Relaxed surfaces of VTiO4 (C2/m)

Miller indices refer to the conventional cell with roughly a = 9.1 Å, b = 5.9 Å, c = 4.6 Å, beta = 91.5°. A slab's termination, or an adsorbate's site, needn't be the most stable one. Unless it was free, the lattice is the bulk crystal's, which may come from another functional.

A (20-1) slab (96 O, 24 Ti and 24 V atoms, net moment 24 μB), relaxed in r2SCAN+U with the first 48 atoms held:
144
Lattice="11.0096 0 0 2.6251 13.9017 0 0 0 23.5882" pbc="T T F"
O 9.358 8.007 5.97
O 4.481 11.502 5.982
O 5.73 2.707 6.123
O 3.314 4.457 6.119
O 11.878 6.213 6.093
O 8.111 0.993 6.175
O 7.086 9.638 6.206
O 13.195 13.132 6.217
V 2.015 5.388 7.017
V 8.335 8.746 7.007
V 9.269 0.16 7.126
O 0.87 3.746 7.136
O 5.632 5.293 7.139
O 3.212 7.006 7.148
V 3.491 12.221 7.055
O 10.731 12.402 7.141
O 1.842 0.022 7.193
O 5.705 0.248 7.204
O 10.454 1.786 7.164
V 6.805 1.935 7.196
O 3.265 1.994 7.158
O 8.042 3.53 7.208
V 4.459 3.624 7.191
O 9.452 5.519 7.185
O 7.06 7.259 7.208
O 11.75 8.728 7.162
O 4.602 9.001 7.168
O 9.343 10.417 7.213
O 2.173 10.701 7.165
O 6.895 12.178 7.151
V 10.689 7.056 7.419
V 5.867 10.508 7.429
Ti 3.777 0.165 7.506
Ti 1.345 1.899 7.481
Ti 9.951 3.635 7.484
Ti 7.518 5.38 7.509
Ti 5.115 7.137 7.48
Ti 2.668 8.855 7.487
Ti 11.265 10.605 7.49
Ti 8.806 12.306 7.489
O 9.336 8.026 8.504
O 4.431 11.519 8.488
O 5.539 2.863 8.586
O 3.166 4.555 8.555
O 11.724 6.329 8.559
O 8.017 1.057 8.651
O 6.746 9.882 8.708
O 12.942 13.274 8.657
O 3.746 0.175 9.287
O 1.296 1.941 9.299
O 9.946 3.636 9.293
O 7.478 5.391 9.3
O 5.058 7.155 9.274
O 2.612 8.898 9.288
O 11.24 10.624 9.317
O 8.805 12.326 9.293
Ti 3.146 4.546 10.356
Ti 13.062 13.139 10.392
Ti 7.926 1.073 10.505
Ti 5.56 2.851 10.481
O 6.043 0.94 10.631
V 2.522 1.056 10.596
O 10.011 1.275 10.612
O 3.635 2.659 10.592
V 11.05 2.695 10.572
O 7.515 2.961 10.633
O 1.185 4.346 10.579
V 8.689 4.534 10.588
O 5.087 4.712 10.599
O 9.819 6.157 10.57
V 6.259 6.273 10.594
O 2.663 6.424 10.57
O 7.387 7.905 10.583
V 3.838 7.985 10.58
O 11.337 8.242 10.585
V 12.383 9.661 10.572
O 8.9 9.992 10.594
O 2.505 11.275 10.614
V 9.994 11.473 10.58
O 11.062 13.009 10.621
V 7.564 13.219 10.597
O 3.974 13.365 10.604
Ti 9.265 7.99 10.663
O 4.947 9.608 10.687
O 6.395 11.664 10.685
Ti 11.762 6.187 10.797
Ti 6.844 9.782 10.808
Ti 4.459 11.514 10.803
O 3.74 0.211 11.937
O 1.299 1.957 11.91
O 9.938 3.659 11.887
O 7.473 5.402 11.934
O 5.053 7.123 11.94
O 2.6 8.868 11.887
O 11.222 10.602 11.873
O 8.811 12.338 11.894
O 9.314 8.042 12.54
O 3.015 4.637 12.616
O 11.727 6.294 12.59
O 13.005 13.291 12.57
O 8.088 1.023 12.653
O 5.452 2.903 12.654
O 6.923 9.741 12.659
O 4.441 11.528 12.68
Ti 3.793 0.168 13.697
Ti 1.347 1.912 13.694
Ti 9.926 3.648 13.678
Ti 7.509 5.373 13.695
Ti 5.075 7.117 13.702
Ti 2.638 8.85 13.677
Ti 11.235 10.596 13.678
Ti 8.833 12.34 13.68
V 9.417 0.074 13.76
O 1.86 0.052 14.013
O 5.729 0.294 14.016
O 10.468 1.788 14.034
V 4.681 3.464 14.048
O 8.028 3.489 14.008
O 0.87 3.808 14.044
V 2.231 5.212 13.976
O 9.426 5.493 14.017
O 3.108 6.952 14.025
O 6.973 7.211 14.041
V 8.279 8.766 14.02
O 11.743 8.755 14.039
O 4.543 8.962 14.047
O 9.333 10.482 14.014
O 2.187 10.728 13.985
O 6.906 12.216 14.031
O 10.779 12.452 14.012
V 7.104 1.729 14.142
O 3.295 2.075 14.063
O 5.539 5.2 14.057
V 10.717 7.021 14.092
V 5.856 10.508 14.123
V 3.425 12.255 14.187
O 5.69 2.74 15.143
O 3.242 4.492 15.087
O 11.795 6.251 15.083
O 9.347 7.993 15.067
O 6.922 9.735 15.138
O 13.249 13.113 15.051
O 8.115 1.011 15.197
O 4.507 11.488 15.2

A (20-1) slab with O added as an adsorbate (97 O, 24 Ti and 24 V atoms, net moment 22 μB), relaxed in r2SCAN+U with the first 48 atoms held:
145
Lattice="11.0096 0 0 2.6251 13.9017 0 0 0 23.5882" pbc="T T F"
O 9.358 8.007 5.97
O 4.481 11.502 5.982
O 5.73 2.707 6.123
O 3.314 4.457 6.119
O 11.878 6.213 6.093
O 8.111 0.993 6.175
O 7.086 9.638 6.206
O 13.195 13.132 6.217
V 2.015 5.388 7.017
V 8.335 8.746 7.007
V 9.269 0.16 7.126
O 0.87 3.746 7.136
O 5.632 5.293 7.139
O 3.212 7.006 7.148
V 3.491 12.221 7.055
O 10.731 12.402 7.141
O 1.842 0.022 7.193
O 5.705 0.248 7.204
O 10.454 1.786 7.164
V 6.805 1.935 7.196
O 3.265 1.994 7.158
O 8.042 3.53 7.208
V 4.459 3.624 7.191
O 9.452 5.519 7.185
O 7.06 7.259 7.208
O 11.75 8.728 7.162
O 4.602 9.001 7.168
O 9.343 10.417 7.213
O 2.173 10.701 7.165
O 6.895 12.178 7.151
V 10.689 7.056 7.419
V 5.867 10.508 7.429
Ti 3.777 0.165 7.506
Ti 1.345 1.899 7.481
Ti 9.951 3.635 7.484
Ti 7.518 5.38 7.509
Ti 5.115 7.137 7.48
Ti 2.668 8.855 7.487
Ti 11.265 10.605 7.49
Ti 8.806 12.306 7.489
O 9.336 8.026 8.504
O 4.431 11.519 8.488
O 5.539 2.863 8.586
O 3.166 4.555 8.555
O 11.724 6.329 8.559
O 8.017 1.057 8.651
O 6.746 9.882 8.708
O 12.942 13.274 8.657
O 3.744 0.168 9.282
O 1.303 1.957 9.297
O 9.955 3.655 9.292
O 7.459 5.443 9.301
O 5.066 7.142 9.297
O 2.64 8.875 9.289
O 11.22 10.595 9.314
O 8.798 12.296 9.295
Ti 3.107 4.505 10.343
Ti 13.109 13.151 10.391
Ti 7.947 1.127 10.493
O 2.717 6.493 10.548
O 6.057 0.916 10.599
V 2.519 1.053 10.581
O 10.017 1.271 10.58
O 3.626 2.689 10.591
V 11.039 2.694 10.574
O 7.533 2.973 10.595
O 1.211 4.393 10.559
V 8.687 4.557 10.567
O 5.12 4.769 10.597
O 9.834 6.168 10.58
O 7.354 7.883 10.591
O 11.332 8.242 10.583
O 4.914 9.563 10.623
V 12.414 9.654 10.559
O 8.825 9.953 10.604
O 2.484 11.266 10.579
V 10.051 11.53 10.583
O 11.051 12.981 10.593
V 7.566 13.199 10.587
O 3.981 13.361 10.568
Ti 5.57 2.776 10.703
V 6.161 6.219 10.654
V 3.892 7.914 10.657
Ti 9.241 8.02 10.686
Ti 6.885 9.775 10.7
O 6.389 11.637 10.656
Ti 11.733 6.231 10.785
Ti 4.456 11.474 10.762
O 7.451 5.451 11.848
O 5.078 7.184 11.821
O 3.742 0.195 11.898
O 1.296 1.969 11.876
O 9.954 3.67 11.854
O 2.639 8.846 11.851
O 11.211 10.578 11.853
O 8.808 12.302 11.888
O 12.962 13.302 12.521
O 8.089 1.014 12.553
O 5.571 2.807 12.575
O 3.062 4.651 12.598
O 11.761 6.297 12.579
O 9.314 8.05 12.561
O 4.386 11.541 12.592
O 6.794 9.813 12.664
V 9.395 0.093 13.744
Ti 3.77 0.166 13.668
Ti 1.346 1.922 13.674
Ti 9.925 3.666 13.661
Ti 7.479 5.406 13.659
Ti 2.68 8.825 13.663
Ti 11.253 10.58 13.664
Ti 8.834 12.314 13.679
O 1.829 0.016 13.935
O 8.05 3.489 13.94
V 2.262 5.242 13.948
O 2.181 10.74 13.938
O 5.696 0.241 13.987
V 7.056 1.759 14.019
O 10.463 1.785 14.013
O 3.267 2.009 14.019
O 0.899 3.801 14.008
O 5.658 5.171 14.02
O 9.466 5.493 13.987
O 3.072 6.999 14.011
O 7.108 7.214 14.02
O 11.771 8.746 14.013
O 9.33 10.459 14.011
O 6.853 12.149 14.018
O 10.764 12.439 13.987
V 4.653 3.492 14.117
V 10.768 6.991 14.103
V 8.358 8.703 14.09
O 4.551 9.112 14.054
V 5.898 10.432 14.055
V 3.422 12.255 14.134
Ti 5.115 7.098 14.45
O 13.253 13.106 15.009
O 8.083 1.011 15.066
O 5.685 2.699 15.131
O 3.271 4.521 15.069
O 11.823 6.223 15.1
O 9.432 7.987 15.133
O 6.924 9.709 15.123
O 4.54 11.488 15.113
O 5.093 7.125 16.059

A (20-1) slab with O added as an adsorbate (97 O, 24 Ti and 24 V atoms, net moment 22 μB), relaxed in r2SCAN+U with the first 48 atoms held:
145
Lattice="11.0096 0 0 2.6251 13.9017 0 0 0 23.5882" pbc="T T F"
O 9.358 8.007 5.97
O 4.481 11.502 5.982
O 5.73 2.707 6.123
O 3.314 4.457 6.119
O 11.878 6.213 6.093
O 8.111 0.993 6.175
O 7.086 9.638 6.206
O 13.195 13.132 6.217
V 2.015 5.388 7.017
V 8.335 8.746 7.007
V 9.269 0.16 7.126
O 0.87 3.746 7.136
O 5.632 5.293 7.139
O 3.212 7.006 7.148
V 3.491 12.221 7.055
O 10.731 12.402 7.141
O 1.842 0.022 7.193
O 5.705 0.248 7.204
O 10.454 1.786 7.164
V 6.805 1.935 7.196
O 3.265 1.994 7.158
O 8.042 3.53 7.208
V 4.459 3.624 7.191
O 9.452 5.519 7.185
O 7.06 7.259 7.208
O 11.75 8.728 7.162
O 4.602 9.001 7.168
O 9.343 10.417 7.213
O 2.173 10.701 7.165
O 6.895 12.178 7.151
V 10.689 7.056 7.419
V 5.867 10.508 7.429
Ti 3.777 0.165 7.506
Ti 1.345 1.899 7.481
Ti 9.951 3.635 7.484
Ti 7.518 5.38 7.509
Ti 5.115 7.137 7.48
Ti 2.668 8.855 7.487
Ti 11.265 10.605 7.49
Ti 8.806 12.306 7.489
O 9.336 8.026 8.504
O 4.431 11.519 8.488
O 5.539 2.863 8.586
O 3.166 4.555 8.555
O 11.724 6.329 8.559
O 8.017 1.057 8.651
O 6.746 9.882 8.708
O 12.942 13.274 8.657
O 3.734 0.157 9.283
O 1.284 1.945 9.304
O 9.95 3.638 9.297
O 7.455 5.418 9.298
O 5.061 7.148 9.297
O 2.645 8.879 9.292
O 11.243 10.616 9.317
O 8.805 12.309 9.296
Ti 3.108 4.472 10.345
Ti 7.93 1.035 10.431
Ti 13.037 13.113 10.391
O 2.71 6.485 10.547
O 6.053 0.899 10.609
V 2.513 1.045 10.586
O 9.986 1.269 10.613
O 3.62 2.676 10.579
V 11.027 2.669 10.585
O 7.546 2.933 10.615
O 1.204 4.378 10.559
V 8.674 4.523 10.574
O 5.113 4.768 10.585
O 9.826 6.146 10.562
V 6.157 6.216 10.643
O 7.366 7.866 10.558
O 11.333 8.235 10.566
V 12.408 9.637 10.569
O 8.886 9.975 10.587
O 2.498 11.266 10.601
V 9.979 11.418 10.589
O 11.053 13.014 10.624
V 7.556 13.181 10.592
O 3.958 13.359 10.597
Ti 5.599 2.778 10.708
V 3.864 7.891 10.655
Ti 9.235 7.974 10.653
O 4.896 9.578 10.652
O 6.379 11.629 10.676
Ti 11.73 6.208 10.78
Ti 6.79 9.732 10.813
Ti 4.45 11.52 10.775
O 7.443 5.434 11.844
O 5.077 7.179 11.809
O 2.633 8.841 11.848
O 3.742 0.194 11.907
O 1.286 1.958 11.891
O 9.953 3.658 11.882
O 11.231 10.587 11.859
O 8.82 12.312 11.897
O 5.537 2.84 12.548
O 9.316 8.033 12.518
O 3.037 4.646 12.594
O 11.735 6.296 12.563
O 6.906 9.741 12.639
O 12.954 13.327 12.551
O 8.019 1.062 12.696
O 4.419 11.548 12.658
Ti 3.797 0.183 13.676
Ti 1.35 1.905 13.689
Ti 9.953 3.673 13.682
Ti 7.456 5.414 13.658
Ti 2.702 8.831 13.672
Ti 11.265 10.576 13.677
Ti 8.839 12.313 13.688
V 9.453 0.048 13.821
O 1.854 0.024 13.973
O 5.757 0.322 13.993
V 7.133 1.737 14.049
O 3.266 2.031 14.022
O 8.014 3.435 13.985
O 0.875 3.794 14.017
O 5.639 5.16 14.016
V 2.257 5.253 13.951
O 9.428 5.467 14
O 3.044 6.972 14.009
O 7.089 7.196 14.004
V 8.302 8.737 14.023
O 11.748 8.758 14.015
O 4.506 9.057 14.034
O 9.346 10.484 13.999
O 2.19 10.743 13.957
O 6.923 12.227 14.034
O 10.788 12.461 14.033
O 10.457 1.772 14.054
V 4.654 3.49 14.107
V 10.73 7.019 14.083
V 5.868 10.489 14.126
V 3.456 12.234 14.176
Ti 5.093 7.108 14.446
O 13.257 13.11 15.045
O 5.713 2.686 15.103
O 3.26 4.516 15.065
O 11.783 6.227 15.069
O 9.395 8.009 15.067
O 6.939 9.707 15.12
O 8.073 1.04 15.174
O 4.527 11.496 15.201
O 5.071 7.111 16.056

A (20-1) slab with O added as an adsorbate (97 O, 24 Ti and 24 V atoms, net moment 22 μB), relaxed in r2SCAN+U with the first 48 atoms held:
145
Lattice="11.0096 0 0 2.6251 13.9017 0 0 0 23.5882" pbc="T T F"
O 9.358 8.007 5.97
O 4.481 11.502 5.982
O 5.73 2.707 6.123
O 3.314 4.457 6.119
O 11.878 6.213 6.093
O 8.111 0.993 6.175
O 7.086 9.638 6.206
O 13.195 13.132 6.217
V 2.015 5.388 7.017
V 8.335 8.746 7.007
V 9.269 0.16 7.126
O 0.87 3.746 7.136
O 5.632 5.293 7.139
O 3.212 7.006 7.148
V 3.491 12.221 7.055
O 10.731 12.402 7.141
O 1.842 0.022 7.193
O 5.705 0.248 7.204
O 10.454 1.786 7.164
V 6.805 1.935 7.196
O 3.265 1.994 7.158
O 8.042 3.53 7.208
V 4.459 3.624 7.191
O 9.452 5.519 7.185
O 7.06 7.259 7.208
O 11.75 8.728 7.162
O 4.602 9.001 7.168
O 9.343 10.417 7.213
O 2.173 10.701 7.165
O 6.895 12.178 7.151
V 10.689 7.056 7.419
V 5.867 10.508 7.429
Ti 3.777 0.165 7.506
Ti 1.345 1.899 7.481
Ti 9.951 3.635 7.484
Ti 7.518 5.38 7.509
Ti 5.115 7.137 7.48
Ti 2.668 8.855 7.487
Ti 11.265 10.605 7.49
Ti 8.806 12.306 7.489
O 9.336 8.026 8.504
O 4.431 11.519 8.488
O 5.539 2.863 8.586
O 3.166 4.555 8.555
O 11.724 6.329 8.559
O 8.017 1.057 8.651
O 6.746 9.882 8.708
O 12.942 13.274 8.657
O 3.743 0.173 9.289
O 1.284 1.942 9.3
O 9.94 3.629 9.29
O 7.463 5.395 9.296
O 5.092 7.134 9.275
O 2.629 8.885 9.293
O 11.239 10.637 9.315
O 8.81 12.327 9.294
Ti 7.939 1.037 10.442
Ti 3.113 4.537 10.356
Ti 13.034 13.131 10.393
Ti 5.574 2.815 10.492
O 2.653 6.414 10.547
O 6.045 0.933 10.616
V 2.524 1.057 10.598
O 9.984 1.287 10.626
O 3.644 2.67 10.585
V 11.044 2.698 10.574
O 7.513 2.946 10.644
O 1.177 4.343 10.565
V 8.66 4.531 10.577
O 5.121 4.746 10.567
O 9.81 6.144 10.563
O 7.364 7.862 10.566
V 3.866 7.958 10.647
O 11.311 8.239 10.563
V 12.393 9.643 10.58
O 8.891 9.994 10.589
O 2.503 11.286 10.601
V 9.966 11.412 10.586
O 11.059 13.046 10.637
V 7.562 13.199 10.604
O 3.964 13.379 10.601
V 6.154 6.274 10.67
Ti 9.252 7.945 10.655
O 4.927 9.629 10.68
O 6.394 11.655 10.686
Ti 11.764 6.209 10.789
Ti 6.793 9.748 10.815
Ti 4.451 11.538 10.773
O 5.073 7.12 11.84
O 3.756 0.21 11.942
O 1.298 1.955 11.904
O 9.927 3.662 11.887
O 7.425 5.435 11.882
O 2.576 8.881 11.872
O 11.229 10.607 11.866
O 8.827 12.34 11.905
O 9.305 8.037 12.52
O 5.441 2.899 12.608
O 3.012 4.655 12.566
O 11.716 6.296 12.574
O 6.922 9.74 12.65
O 12.98 13.326 12.563
O 8.031 1.062 12.746
O 4.425 11.576 12.674
Ti 3.805 0.182 13.704
Ti 1.367 1.924 13.697
Ti 9.956 3.668 13.681
Ti 7.479 5.417 13.677
Ti 2.687 8.84 13.667
Ti 11.267 10.584 13.684
Ti 8.854 12.317 13.696
V 9.485 0.041 13.835
V 2.266 5.253 13.938
O 1.888 0.061 14.015
O 5.782 0.333 14.039
O 8.017 3.425 14.025
V 4.732 3.467 14.034
O 0.877 3.808 14.016
O 9.415 5.468 14.004
O 3.033 6.967 14.002
O 7.073 7.174 14.032
V 8.293 8.742 14.018
O 11.741 8.766 14.034
O 4.508 9.055 14.023
O 9.346 10.49 14.003
O 2.194 10.753 13.98
O 6.938 12.238 14.044
O 10.8 12.461 14.047
V 7.175 1.706 14.122
O 10.481 1.781 14.057
O 3.308 2.085 14.053
O 5.603 5.112 14.067
V 10.73 7.025 14.093
V 5.87 10.487 14.127
V 3.465 12.226 14.183
Ti 5.068 7.118 14.434
O 3.28 4.501 15.029
O 5.732 2.681 15.103
O 11.778 6.229 15.079
O 9.384 8.011 15.065
O 6.935 9.71 15.13
O 13.283 13.118 15.062
O 8.124 1.021 15.239
O 4.538 11.494 15.21
O 5.036 7.118 16.044

A (20-1) slab with O added as an adsorbate (97 O, 24 Ti and 24 V atoms, net moment 22 μB), relaxed in r2SCAN+U with the first 48 atoms held:
145
Lattice="11.0096 0 0 2.6251 13.9017 0 0 0 23.5882" pbc="T T F"
O 9.358 8.007 5.97
O 4.481 11.502 5.982
O 5.73 2.707 6.123
O 3.314 4.457 6.119
O 11.878 6.213 6.093
O 8.111 0.993 6.175
O 7.086 9.638 6.206
O 13.195 13.132 6.217
V 2.015 5.388 7.017
V 8.335 8.746 7.007
V 9.269 0.16 7.126
O 0.87 3.746 7.136
O 5.632 5.293 7.139
O 3.212 7.006 7.148
V 3.491 12.221 7.055
O 10.731 12.402 7.141
O 1.842 0.022 7.193
O 5.705 0.248 7.204
O 10.454 1.786 7.164
V 6.805 1.935 7.196
O 3.265 1.994 7.158
O 8.042 3.53 7.208
V 4.459 3.624 7.191
O 9.452 5.519 7.185
O 7.06 7.259 7.208
O 11.75 8.728 7.162
O 4.602 9.001 7.168
O 9.343 10.417 7.213
O 2.173 10.701 7.165
O 6.895 12.178 7.151
V 10.689 7.056 7.419
V 5.867 10.508 7.429
Ti 3.777 0.165 7.506
Ti 1.345 1.899 7.481
Ti 9.951 3.635 7.484
Ti 7.518 5.38 7.509
Ti 5.115 7.137 7.48
Ti 2.668 8.855 7.487
Ti 11.265 10.605 7.49
Ti 8.806 12.306 7.489
O 9.336 8.026 8.504
O 4.431 11.519 8.488
O 5.539 2.863 8.586
O 3.166 4.555 8.555
O 11.724 6.329 8.559
O 8.017 1.057 8.651
O 6.746 9.882 8.708
O 12.942 13.274 8.657
O 3.75 0.178 9.284
O 1.296 1.949 9.296
O 9.905 3.669 9.307
O 7.489 5.395 9.306
O 5.084 7.13 9.276
O 2.621 8.879 9.291
O 11.231 10.621 9.313
O 8.809 12.323 9.294
Ti 3.094 4.575 10.357
Ti 13.06 13.115 10.391
Ti 7.957 0.961 10.514
Ti 5.496 2.801 10.487
O 1.18 4.355 10.546
O 2.646 6.422 10.547
V 2.504 1.038 10.591
O 6.06 0.964 10.619
O 10.004 1.289 10.588
O 3.646 2.672 10.581
V 11.04 2.7 10.58
O 7.579 3.036 10.61
V 8.609 4.471 10.568
O 5.131 4.733 10.575
O 9.775 6.095 10.566
O 7.36 7.85 10.558
V 3.862 7.968 10.644
O 11.298 8.217 10.559
V 12.386 9.643 10.578
O 8.88 9.967 10.575
O 2.499 11.27 10.593
V 9.948 11.389 10.577
O 11.067 13.027 10.605
V 7.561 13.202 10.596
O 3.971 13.374 10.588
V 6.149 6.282 10.673
Ti 9.249 7.931 10.662
O 4.93 9.62 10.67
O 6.402 11.653 10.68
Ti 11.743 6.217 10.786
Ti 6.802 9.745 10.816
Ti 4.463 11.518 10.796
O 9.914 3.69 11.846
O 7.472 5.425 11.841
O 5.069 7.106 11.84
O 11.212 10.594 11.848
O 3.74 0.213 11.912
O 1.294 1.975 11.885
O 2.568 8.877 11.862
O 8.823 12.327 11.873
O 9.297 8.042 12.509
O 12.994 13.315 12.543
O 8.087 1.039 12.594
O 5.489 2.873 12.62
O 3.02 4.654 12.553
O 11.711 6.298 12.566
O 6.91 9.74 12.64
O 4.429 11.562 12.652
Ti 3.788 0.169 13.684
Ti 1.357 1.939 13.683
Ti 9.922 3.673 13.665
Ti 7.493 5.417 13.668
Ti 2.672 8.843 13.665
Ti 11.242 10.59 13.673
Ti 8.835 12.334 13.672
V 9.419 0.088 13.757
V 2.263 5.245 13.928
O 1.858 0.07 13.987
O 5.731 0.293 13.979
O 10.472 1.806 14.011
O 3.303 2.081 14.029
V 4.725 3.467 14.032
O 8.048 3.484 13.961
O 0.885 3.823 14.005
O 5.62 5.12 14.031
O 9.432 5.5 13.99
O 3.025 6.968 13.984
O 7.074 7.181 14.006
V 8.281 8.752 14.023
O 11.728 8.772 14.03
O 4.486 9.058 14.016
O 9.329 10.49 13.999
O 2.172 10.761 13.957
O 6.901 12.219 14.012
O 10.777 12.464 13.993
V 7.107 1.735 14.088
V 10.734 7.029 14.098
V 5.837 10.501 14.121
V 3.407 12.263 14.167
Ti 5.066 7.114 14.407
O 3.291 4.505 15.016
O 13.243 13.137 15.034
O 8.127 1.013 15.139
O 5.702 2.706 15.121
O 11.788 6.236 15.077
O 9.377 8.016 15.059
O 6.913 9.714 15.113
O 4.5 11.516 15.178
O 5.038 7.104 16.017

A (20-1) slab with O added as an adsorbate (97 O, 24 Ti and 24 V atoms, net moment 22 μB), relaxed in r2SCAN+U with the first 48 atoms held:
145
Lattice="11.0096 0 0 2.6251 13.9017 0 0 0 23.5882" pbc="T T F"
O 9.358 8.007 5.97
O 4.481 11.502 5.982
O 5.73 2.707 6.123
O 3.314 4.457 6.119
O 11.878 6.213 6.093
O 8.111 0.993 6.175
O 7.086 9.638 6.206
O 13.195 13.132 6.217
V 2.015 5.388 7.017
V 8.335 8.746 7.007
V 9.269 0.16 7.126
O 0.87 3.746 7.136
O 5.632 5.293 7.139
O 3.212 7.006 7.148
V 3.491 12.221 7.055
O 10.731 12.402 7.141
O 1.842 0.022 7.193
O 5.705 0.248 7.204
O 10.454 1.786 7.164
V 6.805 1.935 7.196
O 3.265 1.994 7.158
O 8.042 3.53 7.208
V 4.459 3.624 7.191
O 9.452 5.519 7.185
O 7.06 7.259 7.208
O 11.75 8.728 7.162
O 4.602 9.001 7.168
O 9.343 10.417 7.213
O 2.173 10.701 7.165
O 6.895 12.178 7.151
V 10.689 7.056 7.419
V 5.867 10.508 7.429
Ti 3.777 0.165 7.506
Ti 1.345 1.899 7.481
Ti 9.951 3.635 7.484
Ti 7.518 5.38 7.509
Ti 5.115 7.137 7.48
Ti 2.668 8.855 7.487
Ti 11.265 10.605 7.49
Ti 8.806 12.306 7.489
O 9.336 8.026 8.504
O 4.431 11.519 8.488
O 5.539 2.863 8.586
O 3.166 4.555 8.555
O 11.724 6.329 8.559
O 8.017 1.057 8.651
O 6.746 9.882 8.708
O 12.942 13.274 8.657
O 3.741 0.169 9.285
O 1.28 1.942 9.3
O 9.908 3.67 9.307
O 7.47 5.409 9.315
O 5.084 7.126 9.286
O 2.621 8.88 9.288
O 11.243 10.627 9.318
O 8.816 12.317 9.297
Ti 3.158 4.55 10.345
Ti 7.94 0.972 10.433
Ti 13.052 13.122 10.393
O 6.08 0.928 10.609
V 2.51 1.044 10.589
O 9.989 1.295 10.606
O 3.618 2.657 10.609
V 11.041 2.706 10.584
O 7.611 3.015 10.598
O 1.177 4.338 10.569
V 8.59 4.477 10.564
O 5.081 4.71 10.585
O 9.788 6.098 10.559
O 2.665 6.415 10.572
O 7.38 7.895 10.565
V 3.855 7.96 10.584
O 11.317 8.226 10.57
V 12.384 9.631 10.577
O 8.905 9.975 10.587
O 2.506 11.273 10.603
V 9.958 11.389 10.587
O 11.065 13.042 10.62
V 7.575 13.209 10.593
O 3.967 13.364 10.603
Ti 5.498 2.825 10.71
V 6.131 6.345 10.746
Ti 9.25 7.917 10.655
O 4.941 9.598 10.688
O 6.395 11.655 10.678
Ti 11.761 6.173 10.788
Ti 6.813 9.762 10.819
Ti 4.457 11.522 10.784
O 7.473 5.406 11.84
O 2.614 8.853 11.845
O 3.75 0.198 11.913
O 1.279 1.948 11.895
O 9.908 3.692 11.866
O 5.147 7.066 11.892
O 11.235 10.603 11.859
O 8.832 12.321 11.894
O 9.32 8.021 12.519
O 12.949 13.343 12.544
O 5.578 2.82 12.57
O 3.048 4.626 12.621
O 11.722 6.283 12.571
O 8.02 1.079 12.678
O 6.936 9.746 12.65
O 4.427 11.555 12.668
Ti 3.802 0.182 13.679
Ti 1.355 1.903 13.689
Ti 9.956 3.678 13.678
Ti 7.473 5.405 13.673
Ti 2.712 8.824 13.657
Ti 11.278 10.58 13.681
Ti 8.847 12.309 13.689
V 9.461 0.053 13.829
O 1.862 0.023 13.979
O 5.766 0.314 13.994
V 7.129 1.737 14.03
O 3.275 2.028 14.023
O 8.026 3.439 14.001
O 0.876 3.793 14.017
O 5.662 5.147 14.042
V 2.271 5.243 13.969
O 9.436 5.465 14.023
O 3.061 6.965 14.014
O 7.101 7.185 14.014
V 8.314 8.735 14.021
O 11.759 8.758 14.014
O 4.525 9.041 14.025
O 9.36 10.481 13.999
O 2.204 10.741 13.959
O 6.933 12.222 14.038
O 10.795 12.461 14.037
O 10.458 1.78 14.051
V 4.669 3.481 14.118
V 10.743 7.019 14.091
V 5.882 10.483 14.134
V 3.466 12.228 14.18
Ti 5.101 7.099 14.48
O 13.268 13.109 15.043
O 5.716 2.673 15.118
O 3.273 4.508 15.085
O 11.797 6.228 15.078
O 9.407 8.011 15.068
O 6.95 9.702 15.131
O 8.074 1.036 15.155
O 4.533 11.489 15.208
O 5.081 7.107 16.089
